Relaxed structures: I4/mmm In(001) on P42/nmc HfO2(001)

5 cells of In(001) on 4 of HfO2(001), with [2-10] along [100]; the film is strained by −3.6% and −3.6% in the plane and +7.7% along its normal. The learned potential PET-MAD placed the film on the substrate, for up to three pairs of terminations. DFT then relaxed up to 6 Å on each side of the interface, with the rest of the substrate held and the rest of the film rigid, and the same atoms of each slab alone.

The interface (Hf28In25O56), relaxed in r2SCAN+rVV10:
109
Lattice="7.1284 0 0 0 7.1284 0 0 0 44.8" pbc="T T F"
O 1.755 0.008 7.274
O 5.319 0.008 7.274
O 1.755 3.572 7.274
O 5.319 3.572 7.274
Hf 1.76 1.789 8.218
Hf 5.324 1.789 8.218
Hf 1.76 5.354 8.218
Hf 5.324 5.354 8.218
O 3.543 1.791 9.151
O 7.107 1.791 9.151
O 3.543 5.355 9.151
O 7.107 5.355 9.151
O 1.761 0.007 9.883
O 5.325 0.007 9.883
O 1.761 3.571 9.883
O 5.325 3.571 9.883
Hf 3.541 0.001 10.856
Hf 7.105 0.001 10.856
Hf 3.541 3.565 10.856
Hf 7.105 3.565 10.856
O 3.56 1.783 11.855
O 7.124 1.783 11.855
O 3.56 5.347 11.855
O 7.124 5.347 11.855
O 1.784 0 12.452
O 5.348 0 12.452
O 1.784 3.564 12.452
O 5.348 3.564 12.452
Hf 1.782 1.782 13.466
Hf 5.346 1.782 13.466
Hf 1.782 5.346 13.466
Hf 5.346 5.346 13.466
O 0 1.782 14.504
O 3.564 1.782 14.504
O 0 5.346 14.504
O 3.564 5.346 14.504
O 1.782 0 15.004
O 5.346 0 15.004
O 1.782 3.564 15.004
O 5.346 3.564 15.004
Hf 0 0 16.042
Hf 3.564 0 16.042
Hf 0 3.564 16.042
Hf 3.564 3.564 16.042
O 0 1.782 17.08
O 3.564 1.782 17.08
O 0 5.346 17.08
O 3.564 5.346 17.08
O 1.782 0 17.58
O 5.346 0 17.58
O 1.782 3.564 17.58
O 5.346 3.564 17.58
Hf 1.782 1.782 18.618
Hf 5.346 1.782 18.618
Hf 1.782 5.346 18.618
Hf 5.346 5.346 18.618
O 3.56 1.798 19.628
O 7.124 1.803 19.631
O 0.005 5.361 19.636
O 3.569 5.366 19.635
O 1.759 0.024 20.215
O 5.329 0.025 20.213
O 1.765 3.582 20.218
O 5.328 3.582 20.218
Hf 3.563 0.02 21.206
Hf 7.125 0.021 21.218
Hf 0.001 3.596 21.214
Hf 3.565 3.598 21.21
O 3.175 5.371 22.148
O 3.375 1.809 22.155
O 6.939 1.812 22.169
O 6.748 5.368 22.158
O 1.427 0.028 22.968
O 4.995 0.02 22.956
O 1.423 3.593 22.991
O 4.986 3.593 22.984
Hf 1.158 1.808 23.909
Hf 4.712 1.799 23.887
Hf 1.785 5.381 23.869
Hf 5.333 5.375 23.874
O 2.976 1.745 24.792
O 6.525 1.741 24.818
O 3.52 5.431 24.782
O 7.083 5.436 24.806
In 6.098 1.436 27.411
In 0.29 5.751 27.354
In 3.173 0.049 27.456
In 1.726 2.988 27.55
In 4.66 4.228 27.555
In 3.923 2.184 29.988
In 2.464 5.042 29.989
In 1.083 0.749 30.071
In 6.766 3.61 30.071
In 5.315 6.458 30.059
In 3.356 0.33 32.664
In 6.207 1.756 32.664
In 1.93 3.181 32.664
In 4.781 4.607 32.664
In 0.504 6.033 32.664
In 1.217 1.036 35.16
In 4.069 2.462 35.16
In 6.92 3.887 35.16
In 2.643 5.313 35.16
In 5.494 6.739 35.16
In 3.356 0.328 37.647
In 6.207 1.754 37.647
In 1.93 3.179 37.647
In 4.781 4.605 37.647
In 0.504 6.031 37.647

The strained slab of I4/mmm In(001) alone (In25), relaxed in r2SCAN+rVV10:
25
Lattice="7.1284 0 0 0 7.1284 0 0 0 23.04" pbc="T T F"
In 3.247 0.096 6.38
In 6.097 1.522 6.383
In 1.821 2.946 6.384
In 4.673 4.373 6.382
In 0.395 5.799 6.38
In 1.108 0.809 8.918
In 3.96 2.235 8.919
In 6.812 3.662 8.918
In 2.535 5.088 8.916
In 5.386 6.513 8.917
In 3.242 0.127 11.514
In 6.093 1.553 11.514
In 1.816 2.978 11.514
In 4.668 4.404 11.514
In 0.39 5.83 11.514
In 1.103 0.833 14.01
In 3.955 2.259 14.01
In 6.806 3.684 14.01
In 2.529 5.11 14.01
In 5.38 6.536 14.01
In 3.242 0.125 16.498
In 6.093 1.551 16.498
In 1.816 2.976 16.498
In 4.667 4.402 16.498
In 0.39 5.828 16.498
